Relaxed structures from a DFT study of the reaction SiH2Cl* → SiHCl* + H* (decomposition of an adsorbed fragment; the group's H moves to a surface Si atom that is three or more bonds from its site, and its Si atom bonds to a surface Si atom that is two bonds from its site) at the two atoms of one dimer (Ge-SiH2Cl and Ge-Cl) on otherwise clean Si(001)-2×1

They can include metastable forms and reference structures, such as a clean host or a free molecule. Learned potentials proposed many of the starting structures, and made any amorphous part.

A slab (Cl2Ge2H34Si111), relaxed in r2SCAN+rVV10 with the first 64 atoms held:
149
Lattice="15.3748 0 0 0 15.3748 0 0 0 25" pbc="T T F"
H 1.922 0.789 6
H 5.766 0.789 6
H 9.609 0.789 6
H 13.453 0.789 6
H 1.922 3.055 6
H 5.766 3.055 6
H 9.609 3.055 6
H 13.453 3.055 6
H 1.922 4.633 6
H 5.766 4.633 6
H 9.609 4.633 6
H 13.453 4.633 6
H 1.922 6.899 6
H 5.766 6.899 6
H 9.609 6.899 6
H 13.453 6.899 6
H 1.922 8.476 6
H 5.766 8.476 6
H 9.609 8.476 6
H 13.453 8.476 6
H 1.922 10.742 6
H 5.766 10.742 6
H 9.609 10.742 6
H 13.453 10.742 6
H 1.922 12.32 6
H 5.766 12.32 6
H 9.609 12.32 6
H 13.453 12.32 6
H 1.922 14.586 6
H 5.766 14.586 6
H 9.609 14.586 6
H 13.453 14.586 6
Si 1.922 1.922 6.968
Si 5.766 1.922 6.968
Si 9.609 1.922 6.968
Si 13.453 1.922 6.968
Si 1.922 5.766 6.968
Si 5.766 5.766 6.968
Si 9.609 5.766 6.968
Si 13.453 5.766 6.968
Si 1.922 9.609 6.968
Si 5.766 9.609 6.968
Si 9.609 9.609 6.968
Si 13.453 9.609 6.968
Si 1.922 13.453 6.968
Si 5.766 13.453 6.968
Si 9.609 13.453 6.968
Si 13.453 13.453 6.968
Si 0 1.922 8.327
Si 3.844 1.922 8.327
Si 7.687 1.922 8.327
Si 11.531 1.922 8.327
Si 0 5.766 8.327
Si 3.844 5.766 8.327
Si 7.687 5.766 8.327
Si 11.531 5.766 8.327
Si 0 9.609 8.327
Si 3.844 9.609 8.327
Si 7.687 9.609 8.327
Si 11.531 9.609 8.327
Si 0 13.453 8.327
Si 3.844 13.453 8.327
Si 7.687 13.453 8.327
Si 11.531 13.453 8.327
Si 3.908 0 9.681
Si 7.675 -0.001 9.687
Si 11.598 -0.001 9.682
Si 15.36 0 9.687
Si 3.861 3.843 9.684
Si 7.631 3.844 9.689
Si 11.545 3.843 9.688
Si 15.317 3.841 9.679
Si 3.904 7.687 9.683
Si 7.657 7.687 9.678
Si 11.587 7.687 9.681
Si 15.36 7.687 9.686
Si 3.86 11.533 9.683
Si 7.629 11.531 9.686
Si 11.547 11.533 9.686
Si 15.316 11.534 9.677
Si 1.955 0.002 10.941
Si 1.893 3.845 10.941
Si 1.951 7.688 10.947
Si 9.624 7.683 10.927
Si 1.892 11.532 10.94
Si 9.647 15.372 10.943
Si 9.584 3.846 10.961
Si 9.585 11.53 10.954
Si 5.794 0 11.14
Si 13.483 0 11.145
Si 5.737 3.843 11.141
Si 13.431 3.833 11.132
Si 5.786 7.686 11.145
Si 13.476 7.688 11.135
Si 5.736 11.533 11.138
Si 13.431 11.543 11.131
Si 1.923 1.924 12.268
Si 9.616 1.914 12.28
Si 1.921 5.764 12.274
Si 9.571 5.78 12.268
Si 1.918 9.613 12.272
Si 9.574 9.594 12.252
Si 1.922 13.454 12.266
Si 9.611 13.454 12.282
Si 5.762 1.919 12.549
Si 13.477 5.756 12.529
Si 5.762 9.616 12.545
Si 13.476 9.621 12.527
Si 5.761 13.455 12.548
Si 13.456 1.92 12.556
Si 5.763 5.759 12.553
Si 13.454 13.455 12.558
Si 11.433 5.759 13.738
Si 11.428 9.62 13.73
Si 3.736 1.817 13.805
Si 11.433 1.789 13.821
Si 0.111 2.03 13.806
Si 7.789 2.01 13.804
Si 0.109 5.652 13.813
Si 7.792 5.681 13.795
Si 3.738 5.872 13.809
Si 3.738 9.506 13.801
Si 0.106 9.723 13.813
Si 7.797 9.689 13.775
Si 0.11 13.346 13.806
Si 7.785 13.357 13.809
Si 3.736 13.562 13.803
Si 11.429 13.585 13.825
Si 0.998 0.001 14.538
Si 2.853 3.846 14.545
Si 10.493 3.785 14.531
Si 0.986 7.689 14.536
Si 2.854 11.533 14.54
Si 10.487 11.59 14.534
Si 8.682 15.371 14.552
Ge 8.239 7.692 15.027
Ge 10.735 7.691 14.99
Si 8.288 3.842 15.224
Si 8.275 11.517 15.229
Si 3.221 0.001 15.265
Si 10.907 0.001 15.295
Si 0.628 3.839 15.274
Si 3.207 7.692 15.257
Si 0.63 11.538 15.271
Cl 11.658 7.697 16.974
Si 7.321 7.8 17.221
H 6.421 8.976 17.301
Cl 6.17 6.117 17.539
H 8.354 7.866 18.278

A slab (Cl2Ge2H34Si111), relaxed in r2SCAN+rVV10 with the first 64 atoms held:
149
Lattice="15.3748 0 0 0 15.3748 0 0 0 25" pbc="T T F"
H 1.922 0.789 6
H 5.766 0.789 6
H 9.609 0.789 6
H 13.453 0.789 6
H 1.922 3.055 6
H 5.766 3.055 6
H 9.609 3.055 6
H 13.453 3.055 6
H 1.922 4.633 6
H 5.766 4.633 6
H 9.609 4.633 6
H 13.453 4.633 6
H 1.922 6.899 6
H 5.766 6.899 6
H 9.609 6.899 6
H 13.453 6.899 6
H 1.922 8.476 6
H 5.766 8.476 6
H 9.609 8.476 6
H 13.453 8.476 6
H 1.922 10.742 6
H 5.766 10.742 6
H 9.609 10.742 6
H 13.453 10.742 6
H 1.922 12.32 6
H 5.766 12.32 6
H 9.609 12.32 6
H 13.453 12.32 6
H 1.922 14.586 6
H 5.766 14.586 6
H 9.609 14.586 6
H 13.453 14.586 6
Si 1.922 1.922 6.968
Si 5.766 1.922 6.968
Si 9.609 1.922 6.968
Si 13.453 1.922 6.968
Si 1.922 5.766 6.968
Si 5.766 5.766 6.968
Si 9.609 5.766 6.968
Si 13.453 5.766 6.968
Si 1.922 9.609 6.968
Si 5.766 9.609 6.968
Si 9.609 9.609 6.968
Si 13.453 9.609 6.968
Si 1.922 13.453 6.968
Si 5.766 13.453 6.968
Si 9.609 13.453 6.968
Si 13.453 13.453 6.968
Si 0 1.922 8.327
Si 3.844 1.922 8.327
Si 7.687 1.922 8.327
Si 11.531 1.922 8.327
Si 0 5.766 8.327
Si 3.844 5.766 8.327
Si 7.687 5.766 8.327
Si 11.531 5.766 8.327
Si 0 9.609 8.327
Si 3.844 9.609 8.327
Si 7.687 9.609 8.327
Si 11.531 9.609 8.327
Si 0 13.453 8.327
Si 3.844 13.453 8.327
Si 7.687 13.453 8.327
Si 11.531 13.453 8.327
Si 3.859 0.001 9.687
Si 7.622 0.001 9.683
Si 11.543 0.001 9.69
Si 15.309 0 9.683
Si 3.902 3.84 9.676
Si 7.674 3.841 9.684
Si 11.594 3.842 9.685
Si 15.359 3.842 9.684
Si 3.859 7.688 9.684
Si 7.634 7.688 9.682
Si 11.561 7.689 9.68
Si 15.312 7.688 9.684
Si 3.902 11.533 9.677
Si 7.672 11.532 9.685
Si 11.587 11.53 9.69
Si 15.355 11.533 9.684
Si 1.889 0 10.942
Si 9.571 0.006 10.949
Si 1.953 3.843 10.94
Si 9.638 3.842 10.948
Si 1.892 7.686 10.943
Si 9.597 7.691 10.932
Si 1.95 11.532 10.939
Si 9.631 11.527 10.959
Si 5.737 0.002 11.144
Si 13.423 0.001 11.146
Si 5.787 3.83 11.124
Si 13.485 3.839 11.14
Si 5.743 7.687 11.132
Si 13.43 7.687 11.149
Si 5.788 11.541 11.129
Si 13.481 11.535 11.143
Si 9.655 5.774 12.247
Si 1.925 1.923 12.269
Si 9.606 1.926 12.288
Si 1.925 5.763 12.27
Si 1.92 9.611 12.267
Si 9.635 9.597 12.274
Si 1.924 13.452 12.268
Si 9.606 13.457 12.278
Si 5.746 5.751 12.517
Si 13.459 5.755 12.549
Si 5.745 9.619 12.528
Si 5.768 1.924 12.556
Si 13.454 1.921 12.558
Si 13.455 9.619 12.553
Si 5.765 13.453 12.551
Si 13.455 13.456 12.556
Si 7.797 5.771 13.704
Si 0.112 1.815 13.807
Si 7.787 1.813 13.829
Si 3.74 2.033 13.805
Si 11.427 2.029 13.819
Si 11.427 5.637 13.782
Si 3.742 5.651 13.805
Si 0.11 5.868 13.805
Si 0.109 9.503 13.806
Si 7.775 9.596 13.759
Si 3.734 9.722 13.801
Si 11.422 9.724 13.792
Si 3.74 13.344 13.803
Si 11.424 13.367 13.811
Si 0.112 13.559 13.807
Si 7.787 13.58 13.815
Si 2.864 0.001 14.539
Si 10.527 0.012 14.548
Si 0.999 3.843 14.543
Si 2.86 7.686 14.53
Si 0.998 11.53 14.542
Si 8.717 11.581 14.541
Si 8.717 3.813 14.57
Ge 10.908 7.676 14.939
Ge 8.409 7.666 15.033
Si 10.927 11.539 15.25
Si 0.642 -0.001 15.261
Si 8.3 0.004 15.283
Si 3.226 3.842 15.273
Si 10.945 3.847 15.277
Si 0.64 7.685 15.257
Si 3.225 11.533 15.269
Cl 11.642 7.668 17
Si 7.446 7.322 17.171
H 6.013 7.707 17.167
Cl 7.535 5.285 17.532
H 8.165 8.012 18.263

A slab (Cl2Ge2H34Si111), relaxed in r2SCAN+rVV10 with the first 64 atoms held:
149
Lattice="15.3748 0 0 0 15.3748 0 0 0 25" pbc="T T F"
H 1.922 0.789 6
H 5.766 0.789 6
H 9.609 0.789 6
H 13.453 0.789 6
H 1.922 3.055 6
H 5.766 3.055 6
H 9.609 3.055 6
H 13.453 3.055 6
H 1.922 4.633 6
H 5.766 4.633 6
H 9.609 4.633 6
H 13.453 4.633 6
H 1.922 6.899 6
H 5.766 6.899 6
H 9.609 6.899 6
H 13.453 6.899 6
H 1.922 8.476 6
H 5.766 8.476 6
H 9.609 8.476 6
H 13.453 8.476 6
H 1.922 10.742 6
H 5.766 10.742 6
H 9.609 10.742 6
H 13.453 10.742 6
H 1.922 12.32 6
H 5.766 12.32 6
H 9.609 12.32 6
H 13.453 12.32 6
H 1.922 14.586 6
H 5.766 14.586 6
H 9.609 14.586 6
H 13.453 14.586 6
Si 1.922 1.922 6.968
Si 5.766 1.922 6.968
Si 9.609 1.922 6.968
Si 13.453 1.922 6.968
Si 1.922 5.766 6.968
Si 5.766 5.766 6.968
Si 9.609 5.766 6.968
Si 13.453 5.766 6.968
Si 1.922 9.609 6.968
Si 5.766 9.609 6.968
Si 9.609 9.609 6.968
Si 13.453 9.609 6.968
Si 1.922 13.453 6.968
Si 5.766 13.453 6.968
Si 9.609 13.453 6.968
Si 13.453 13.453 6.968
Si 0 1.922 8.327
Si 3.844 1.922 8.327
Si 7.687 1.922 8.327
Si 11.531 1.922 8.327
Si 0 5.766 8.327
Si 3.844 5.766 8.327
Si 7.687 5.766 8.327
Si 11.531 5.766 8.327
Si 0 9.609 8.327
Si 3.844 9.609 8.327
Si 7.687 9.609 8.327
Si 11.531 9.609 8.327
Si 0 13.453 8.327
Si 3.844 13.453 8.327
Si 7.687 13.453 8.327
Si 11.531 13.453 8.327
Si 15.317 0.002 9.681
Si 3.899 3.847 9.683
Si 7.662 3.848 9.689
Si 15.343 3.843 9.691
Si 11.56 3.85 9.708
Si 3.863 7.68 9.679
Si 7.638 7.685 9.68
Si 11.57 7.675 9.67
Si 15.329 7.682 9.672
Si 3.885 11.539 9.662
Si 7.652 11.535 9.667
Si 11.592 11.544 9.672
Si 15.358 11.538 9.677
Si 3.876 15.372 9.694
Si 7.662 15.364 9.714
Si 11.545 15.365 9.706
Si 1.898 0.008 10.94
Si 1.944 3.846 10.94
Si 9.611 7.621 10.919
Si 1.899 7.683 10.942
Si 1.946 11.533 10.938
Si 9.623 11.549 10.904
Si 9.595 3.864 10.991
Si 9.609 15.353 11.034
Si 13.436 0.024 11.146
Si 5.784 3.852 11.141
Si 5.741 7.661 11.124
Si 13.45 7.664 11.117
Si 5.761 11.546 11.099
Si 13.482 11.553 11.124
Si 5.763 0.004 11.16
Si 13.464 3.844 11.153
Si 9.666 9.591 12.112
Si 1.92 1.926 12.272
Si 9.642 1.936 12.313
Si 1.915 5.764 12.274
Si 1.939 9.611 12.262
Si 1.917 13.456 12.26
Si 9.589 5.785 12.357
Si 9.573 13.373 12.371
Si 5.721 9.616 12.456
Si 13.533 9.61 12.472
Si 13.479 13.469 12.544
Si 5.767 1.935 12.556
Si 13.424 1.932 12.58
Si 5.775 5.764 12.578
Si 13.433 5.767 12.56
Si 5.737 13.437 12.554
Si 7.823 9.611 13.488
Si 11.489 9.594 13.621
Si 0.098 1.826 13.799
Si 3.738 2.042 13.807
Si 7.8 2.015 13.797
Si 11.414 5.624 13.819
Si 3.735 5.652 13.802
Si 0.094 5.876 13.805
Si 0.13 9.501 13.797
Si 3.752 9.716 13.796
Si 3.717 13.344 13.803
Si 0.118 13.573 13.811
Si 11.403 2.044 13.853
Si 7.777 5.765 13.893
Si 7.711 13.356 13.9
Si 11.484 13.562 13.86
Si 2.856 0.012 14.537
Si 0.983 3.851 14.544
Si 2.86 7.685 14.526
Si 0.994 11.536 14.535
Si 8.647 0.002 14.592
Si 10.688 11.529 14.573
Ge 10.845 7.698 14.928
Ge 8.357 7.853 15.032
Si 8.364 11.342 14.99
Si 10.877 0.077 15.084
Si 8.558 3.866 15.088
Si 0.635 0.017 15.261
Si 3.209 3.849 15.272
Si 10.97 3.86 15.327
Si 0.639 7.689 15.26
Si 3.22 11.526 15.261
H 7.863 3.79 16.407
H 6.143 9.701 16.378
Si 7.629 9.64 16.507
Cl 11.68 7.938 16.939
Cl 8.093 9.694 18.507

A slab (Cl2Ge2H34Si111), relaxed in r2SCAN+rVV10 with the first 64 atoms held:
149
Lattice="15.3748 0 0 0 15.3748 0 0 0 25" pbc="T T F"
H 1.922 0.789 6
H 5.766 0.789 6
H 9.609 0.789 6
H 13.453 0.789 6
H 1.922 3.055 6
H 5.766 3.055 6
H 9.609 3.055 6
H 13.453 3.055 6
H 1.922 4.633 6
H 5.766 4.633 6
H 9.609 4.633 6
H 13.453 4.633 6
H 1.922 6.899 6
H 5.766 6.899 6
H 9.609 6.899 6
H 13.453 6.899 6
H 1.922 8.476 6
H 5.766 8.476 6
H 9.609 8.476 6
H 13.453 8.476 6
H 1.922 10.742 6
H 5.766 10.742 6
H 9.609 10.742 6
H 13.453 10.742 6
H 1.922 12.32 6
H 5.766 12.32 6
H 9.609 12.32 6
H 13.453 12.32 6
H 1.922 14.586 6
H 5.766 14.586 6
H 9.609 14.586 6
H 13.453 14.586 6
Si 1.922 1.922 6.968
Si 5.766 1.922 6.968
Si 9.609 1.922 6.968
Si 13.453 1.922 6.968
Si 1.922 5.766 6.968
Si 5.766 5.766 6.968
Si 9.609 5.766 6.968
Si 13.453 5.766 6.968
Si 1.922 9.609 6.968
Si 5.766 9.609 6.968
Si 9.609 9.609 6.968
Si 13.453 9.609 6.968
Si 1.922 13.453 6.968
Si 5.766 13.453 6.968
Si 9.609 13.453 6.968
Si 13.453 13.453 6.968
Si 0 1.922 8.327
Si 3.844 1.922 8.327
Si 7.687 1.922 8.327
Si 11.531 1.922 8.327
Si 0 5.766 8.327
Si 3.844 5.766 8.327
Si 7.687 5.766 8.327
Si 11.531 5.766 8.327
Si 0 9.609 8.327
Si 3.844 9.609 8.327
Si 7.687 9.609 8.327
Si 11.531 9.609 8.327
Si 0 13.453 8.327
Si 3.844 13.453 8.327
Si 7.687 13.453 8.327
Si 11.531 13.453 8.327
Si 3.881 0 9.697
Si 15.321 0.003 9.677
Si 3.896 3.847 9.684
Si 7.652 3.847 9.691
Si 11.547 3.846 9.715
Si 15.34 3.843 9.693
Si 3.867 7.679 9.681
Si 7.637 7.682 9.682
Si 11.575 7.676 9.662
Si 15.335 7.683 9.668
Si 3.881 11.539 9.662
Si 7.647 11.536 9.665
Si 11.595 11.545 9.669
Si 15.358 11.539 9.677
Si 7.662 15.363 9.72
Si 11.547 15.365 9.702
Si 1.899 0.01 10.937
Si 1.941 3.847 10.943
Si 9.619 7.61 10.908
Si 1.903 7.686 10.941
Si 1.943 11.536 10.941
Si 9.622 11.544 10.893
Si 9.578 3.843 11.003
Si 9.616 15.345 11.035
Si 13.44 0.025 11.135
Si 5.775 3.853 11.147
Si 5.742 7.659 11.134
Si 13.455 7.67 11.104
Si 5.756 11.55 11.099
Si 13.481 11.559 11.124
Si 5.765 0.011 11.173
Si 13.454 3.844 11.155
Si 9.654 9.583 12.091
Si 1.913 1.926 12.272
Si 9.595 1.912 12.339
Si 1.917 5.768 12.274
Si 9.557 5.778 12.35
Si 1.935 9.611 12.263
Si 1.911 13.462 12.259
Si 9.571 13.354 12.372
Si 13.448 5.777 12.548
Si 5.715 9.621 12.456
Si 13.531 9.61 12.464
Si 13.47 13.481 12.54
Si 5.77 1.944 12.573
Si 13.425 1.927 12.577
Si 5.784 5.762 12.59
Si 5.736 13.438 12.558
Si 7.819 9.615 13.481
Si 11.48 9.624 13.596
Si 0.094 1.825 13.802
Si 11.392 1.946 13.833
Si 3.731 2.048 13.808
Si 3.737 5.657 13.804
Si 11.414 5.724 13.786
Si 0.099 5.885 13.805
Si 0.122 9.498 13.792
Si 3.745 9.723 13.8
Si 3.711 13.354 13.801
Si 0.107 13.588 13.804
Si 7.768 2.095 13.872
Si 7.783 5.685 13.911
Si 7.716 13.375 13.897
Si 11.481 13.618 13.864
Si 2.849 0.02 14.538
Si 0.977 3.855 14.541
Si 2.862 7.69 14.533
Si 0.97 11.544 14.513
Si 10.682 11.574 14.525
Si 8.622 0.054 14.585
Ge 10.792 7.754 14.914
Ge 8.304 7.847 15.017
Si 8.366 11.338 14.985
Si 10.729 3.862 15.061
Si 10.861 0.072 15.186
Si 3.183 11.537 15.245
Si 0.627 0.019 15.269
Si 3.2 3.855 15.27
Si 0.635 7.696 15.266
Si 8.305 3.875 15.363
H 11.421 3.875 16.384
Si 7.87 9.627 16.634
Cl 11.647 7.94 16.927
Cl 5.843 9.719 17.036
H 8.564 9.659 17.948

A slab (Cl2Ge2H34Si111), relaxed in r2SCAN+rVV10 with the first 64 atoms held:
149
Lattice="15.3748 0 0 0 15.3748 0 0 0 25" pbc="T T F"
H 1.922 0.789 6
H 5.766 0.789 6
H 9.609 0.789 6
H 13.453 0.789 6
H 1.922 3.055 6
H 5.766 3.055 6
H 9.609 3.055 6
H 13.453 3.055 6
H 1.922 4.633 6
H 5.766 4.633 6
H 9.609 4.633 6
H 13.453 4.633 6
H 1.922 6.899 6
H 5.766 6.899 6
H 9.609 6.899 6
H 13.453 6.899 6
H 1.922 8.476 6
H 5.766 8.476 6
H 9.609 8.476 6
H 13.453 8.476 6
H 1.922 10.742 6
H 5.766 10.742 6
H 9.609 10.742 6
H 13.453 10.742 6
H 1.922 12.32 6
H 5.766 12.32 6
H 9.609 12.32 6
H 13.453 12.32 6
H 1.922 14.586 6
H 5.766 14.586 6
H 9.609 14.586 6
H 13.453 14.586 6
Si 1.922 1.922 6.968
Si 5.766 1.922 6.968
Si 9.609 1.922 6.968
Si 13.453 1.922 6.968
Si 1.922 5.766 6.968
Si 5.766 5.766 6.968
Si 9.609 5.766 6.968
Si 13.453 5.766 6.968
Si 1.922 9.609 6.968
Si 5.766 9.609 6.968
Si 9.609 9.609 6.968
Si 13.453 9.609 6.968
Si 1.922 13.453 6.968
Si 5.766 13.453 6.968
Si 9.609 13.453 6.968
Si 13.453 13.453 6.968
Si 0 1.922 8.327
Si 3.844 1.922 8.327
Si 7.687 1.922 8.327
Si 11.531 1.922 8.327
Si 0 5.766 8.327
Si 3.844 5.766 8.327
Si 7.687 5.766 8.327
Si 11.531 5.766 8.327
Si 0 9.609 8.327
Si 3.844 9.609 8.327
Si 7.687 9.609 8.327
Si 11.531 9.609 8.327
Si 0 13.453 8.327
Si 3.844 13.453 8.327
Si 7.687 13.453 8.327
Si 11.531 13.453 8.327
Si 7.641 0.002 9.702
Si 3.899 3.845 9.681
Si 7.652 3.845 9.683
Si 15.351 3.842 9.681
Si 11.557 3.851 9.7
Si 3.861 7.682 9.674
Si 7.642 7.68 9.684
Si 11.572 7.674 9.67
Si 15.328 7.688 9.673
Si 3.901 11.54 9.669
Si 7.679 11.537 9.687
Si 11.601 11.542 9.677
Si 15.364 11.534 9.685
Si 3.874 15.37 9.692
Si 11.526 15.37 9.707
Si 15.317 15.37 9.677
Si 1.942 3.843 10.939
Si 1.9 7.692 10.94
Si 9.62 7.669 10.928
Si 1.958 11.533 10.94
Si 9.655 11.572 10.939
Si 1.896 15.37 10.936
Si 9.59 3.87 10.98
Si 9.576 15.355 11.025
Si 5.779 3.84 11.145
Si 13.465 3.842 11.13
Si 5.735 7.679 11.116
Si 13.449 7.699 11.12
Si 13.488 11.537 11.135
Si 5.778 11.557 11.113
Si 13.429 15.349 11.129
Si 5.751 15.356 11.162
Si 9.72 9.614 12.162
Si 1.918 1.918 12.259
Si 9.544 1.955 12.312
Si 1.911 5.767 12.261
Si 9.536 5.791 12.328
Si 1.942 9.612 12.271
Si 1.919 13.453 12.27
Si 9.563 13.424 12.386
Si 13.493 1.903 12.512
Si 5.738 5.773 12.548
Si 13.484 5.773 12.515
Si 5.748 9.621 12.463
Si 13.483 9.613 12.53
Si 5.75 1.914 12.551
Si 5.785 13.433 12.593
Si 13.443 13.444 12.565
Si 7.852 9.636 13.489
Si 11.452 5.789 13.743
Si 11.454 9.73 13.733
Si 0.115 1.803 13.805
Si 7.751 1.833 13.829
Si 11.483 1.846 13.775
Si 3.724 2.023 13.797
Si 3.719 5.657 13.793
Si 0.109 5.884 13.808
Si 0.122 9.504 13.795
Si 3.769 9.721 13.798
Si 3.737 13.34 13.804
Si 0.104 13.556 13.806
Si 7.719 5.828 13.872
Si 11.433 13.29 13.858
Si 7.776 13.418 13.937
Si 0.979 3.845 14.533
Si 2.862 7.699 14.526
Si 0.999 11.53 14.54
Si 2.846 15.365 14.537
Si 10.628 3.809 14.589
Si 10.471 15.276 14.577
Si 8.278 3.822 14.992
Ge 10.801 7.77 14.951
Si 8.473 11.358 14.973
Ge 8.31 7.876 15.065
Si 10.881 11.455 15.227
Si 8.256 15.358 15.24
Si 3.203 3.841 15.252
Si 0.64 7.7 15.265
Si 3.225 11.527 15.262
Si 0.622 15.367 15.271
H 6.054 9.71 16.238
H 8.002 3.819 16.456
Si 7.532 9.734 16.455
Cl 11.659 7.692 16.961
Cl 7.855 9.731 18.488

A slab (Cl2Ge2H34Si111), relaxed in r2SCAN+rVV10 with the first 64 atoms held:
149
Lattice="15.3748 0 0 0 15.3748 0 0 0 25" pbc="T T F"
H 1.922 0.789 6
H 5.766 0.789 6
H 9.609 0.789 6
H 13.453 0.789 6
H 1.922 3.055 6
H 5.766 3.055 6
H 9.609 3.055 6
H 13.453 3.055 6
H 1.922 4.633 6
H 5.766 4.633 6
H 9.609 4.633 6
H 13.453 4.633 6
H 1.922 6.899 6
H 5.766 6.899 6
H 9.609 6.899 6
H 13.453 6.899 6
H 1.922 8.476 6
H 5.766 8.476 6
H 9.609 8.476 6
H 13.453 8.476 6
H 1.922 10.742 6
H 5.766 10.742 6
H 9.609 10.742 6
H 13.453 10.742 6
H 1.922 12.32 6
H 5.766 12.32 6
H 9.609 12.32 6
H 13.453 12.32 6
H 1.922 14.586 6
H 5.766 14.586 6
H 9.609 14.586 6
H 13.453 14.586 6
Si 1.922 1.922 6.968
Si 5.766 1.922 6.968
Si 9.609 1.922 6.968
Si 13.453 1.922 6.968
Si 1.922 5.766 6.968
Si 5.766 5.766 6.968
Si 9.609 5.766 6.968
Si 13.453 5.766 6.968
Si 1.922 9.609 6.968
Si 5.766 9.609 6.968
Si 9.609 9.609 6.968
Si 13.453 9.609 6.968
Si 1.922 13.453 6.968
Si 5.766 13.453 6.968
Si 9.609 13.453 6.968
Si 13.453 13.453 6.968
Si 0 1.922 8.327
Si 3.844 1.922 8.327
Si 7.687 1.922 8.327
Si 11.531 1.922 8.327
Si 0 5.766 8.327
Si 3.844 5.766 8.327
Si 7.687 5.766 8.327
Si 11.531 5.766 8.327
Si 0 9.609 8.327
Si 3.844 9.609 8.327
Si 7.687 9.609 8.327
Si 11.531 9.609 8.327
Si 0 13.453 8.327
Si 3.844 13.453 8.327
Si 7.687 13.453 8.327
Si 11.531 13.453 8.327
Si 15.313 -0.001 9.679
Si 3.903 3.845 9.684
Si 7.663 3.846 9.69
Si 15.349 3.843 9.687
Si 11.562 3.852 9.702
Si 3.861 7.681 9.675
Si 7.642 7.683 9.684
Si 11.569 7.675 9.671
Si 15.327 7.685 9.674
Si 3.897 11.54 9.667
Si 7.67 11.535 9.678
Si 11.602 11.541 9.67
Si 15.366 11.535 9.681
Si 3.87 15.372 9.693
Si 7.635 15.372 9.7
Si 11.525 15.368 9.705
Si 1.892 0.001 10.938
Si 1.945 3.844 10.94
Si 1.9 7.688 10.94
Si 9.617 7.65 10.929
Si 1.956 11.534 10.941
Si 9.648 11.559 10.917
Si 9.604 3.868 10.989
Si 9.569 15.357 11.013
Si 5.786 3.842 11.149
Si 13.466 3.844 11.141
Si 5.737 7.671 11.118
Si 13.446 7.681 11.123
Si 13.488 11.54 11.126
Si 5.775 11.556 11.111
Si 13.424 15.372 11.133
Si 5.748 15.368 11.163
Si 9.701 9.608 12.145
Si 1.916 1.922 12.266
Si 9.561 1.937 12.3
Si 1.914 5.766 12.267
Si 9.563 5.791 12.341
Si 1.943 9.611 12.266
Si 9.548 13.408 12.346
Si 1.917 13.456 12.267
Si 13.46 1.916 12.542
Si 13.46 5.768 12.545
Si 5.738 9.618 12.457
Si 13.51 9.611 12.508
Si 13.462 13.454 12.546
Si 5.764 1.921 12.564
Si 5.754 5.77 12.559
Si 5.771 13.44 12.581
Si 7.84 9.624 13.489
Si 11.474 9.647 13.692
Si 0.105 1.812 13.805
Si 7.783 1.875 13.829
Si 3.729 2.027 13.801
Si 11.427 1.956 13.785
Si 3.727 5.654 13.798
Si 11.426 5.733 13.785
Si 0.106 5.88 13.809
Si 0.13 9.5 13.797
Si 3.764 9.718 13.797
Si 3.73 13.345 13.803
Si 11.435 13.4 13.807
Si 0.108 13.563 13.809
Si 7.744 5.803 13.877
Si 7.767 13.442 13.915
Si 0.982 3.846 14.539
Si 2.864 7.692 14.528
Si 0.999 11.532 14.536
Si 2.847 15.373 14.541
Si 10.463 15.363 14.569
Si 10.755 11.474 14.94
Si 8.342 3.832 15.036
Si 10.741 3.844 14.978
Ge 10.818 7.735 14.954
Si 8.367 11.368 14.976
Ge 8.328 7.867 15.056
Si 8.256 15.372 15.218
Si 0.622 0.001 15.27
Si 3.206 3.842 15.259
Si 0.641 7.694 15.267
Si 3.224 11.528 15.259
H 6.064 9.681 16.288
H 7.852 3.816 16.444
Si 7.546 9.693 16.472
Cl 11.671 7.815 16.967
Cl 7.922 9.725 18.495
